Relaxed structures: Fm-3m Co2MnGe(110) on Fm-3m Co2MnSi(110)

1 cell of Co2MnGe(110) on 1 of Co2MnSi(110), with [1-10] along [1-10]; the film is strained by −1.7% and −1.7% in the plane and +1.9% along its normal. The learned potential PET-MAD placed the film on the substrate, for up to three pairs of terminations. DFT then relaxed up to 6 Å on each side of the interface, with the rest of the substrate held and the rest of the film rigid, and the same atoms of each slab alone.

The interface (24 Co, 6 Ge, 12 Mn and 6 Si atoms), relaxed in r2SCAN+rVV10:
48
Lattice="3.9407 0 0 0 5.573 0 0 0 35.84" pbc="T T F"
Si 1.97 0 6.898
Co 0 1.393 6.898
Mn 1.97 2.787 6.898
Co 0 4.18 6.898
Mn 0 0 8.868
Co 1.97 1.393 8.868
Si 0 2.787 8.868
Co 1.97 4.18 8.868
Si 1.97 0 10.838
Co 0 1.393 10.838
Mn 1.97 2.787 10.838
Co 0 4.18 10.838
Mn 3.927 0 12.807
Co 1.957 1.391 12.808
Si 3.928 2.787 12.807
Co 1.957 4.182 12.808
Si 1.938 0 14.78
Co 3.907 1.393 14.775
Mn 1.938 2.787 14.773
Co 3.907 4.18 14.775
Mn 3.9 0 16.744
Co 1.931 1.409 16.731
Co 1.931 4.164 16.731
Si 3.9 2.786 16.751
Co 3.9 1.409 18.721
Mn 1.93 2.787 18.738
Co 3.9 4.164 18.721
Ge 1.93 0 18.756
Mn 3.89 0 20.757
Co 1.919 1.402 20.765
Ge 3.889 2.787 20.764
Co 1.919 4.172 20.765
Ge 1.906 0 22.787
Co 3.876 1.391 22.788
Mn 1.906 2.787 22.793
Co 3.876 4.182 22.788
Mn 3.867 0 24.813
Co 1.896 1.393 24.813
Ge 3.867 2.787 24.813
Co 1.896 4.18 24.813
Ge 1.896 0 26.854
Co 3.867 1.393 26.854
Mn 1.896 2.787 26.854
Co 3.867 4.18 26.854
Mn 3.867 0 28.896
Co 1.896 1.393 28.896
Ge 3.867 2.787 28.896
Co 1.896 4.18 28.896

The slab of Fm-3m Co2MnSi(110) alone (12 Co, 6 Mn and 6 Si atoms), relaxed in r2SCAN+rVV10:
24
Lattice="3.9407 0 0 0 5.573 0 0 0 23.04" pbc="T T F"
Si 1.97 0 6.594
Co 0 1.393 6.594
Mn 1.97 2.787 6.594
Co 0 4.18 6.594
Mn 0 0 8.564
Co 1.97 1.393 8.564
Si 0 2.787 8.564
Co 1.97 4.18 8.564
Si 1.97 0 10.535
Co 0 1.393 10.535
Mn 1.97 2.787 10.535
Co 0 4.18 10.535
Mn 0 0 12.495
Co 1.97 1.388 12.504
Si 0 2.787 12.508
Co 1.97 4.185 12.504
Si 1.97 0 14.517
Co 0 1.376 14.46
Mn 1.97 2.787 14.457
Co 0 4.197 14.46
Co 1.97 1.47 16.427
Si 0 2.787 16.353
Co 1.97 4.103 16.427
Mn 0 0 16.513

The strained slab of Fm-3m Co2MnGe(110) alone (12 Co, 6 Ge and 6 Mn atoms), relaxed in r2SCAN+rVV10:
24
Lattice="3.9407 0 0 0 5.573 0 0 0 24" pbc="T T F"
Mn 1.52 2.784 6.904
Ge 1.52 5.571 6.93
Co 3.49 1.338 6.969
Co 3.49 4.231 6.969
Co 1.52 1.396 8.972
Ge 3.491 2.784 8.95
Co 1.52 4.171 8.972
Mn 3.491 5.57 8.981
Co 3.49 1.388 10.999
Mn 1.52 2.784 10.993
Co 3.49 4.18 10.999
Ge 1.52 5.57 10.988
Co 1.52 1.391 13.021
Ge 3.491 2.784 13.021
Co 1.52 4.177 13.021
Mn 3.491 5.571 13.021
Co 3.491 1.391 15.063
Mn 1.52 2.784 15.063
Co 3.491 4.177 15.063
Ge 1.52 5.571 15.063
Co 1.52 1.391 17.105
Ge 3.491 2.784 17.105
Co 1.52 4.177 17.105
Mn 3.491 5.571 17.105
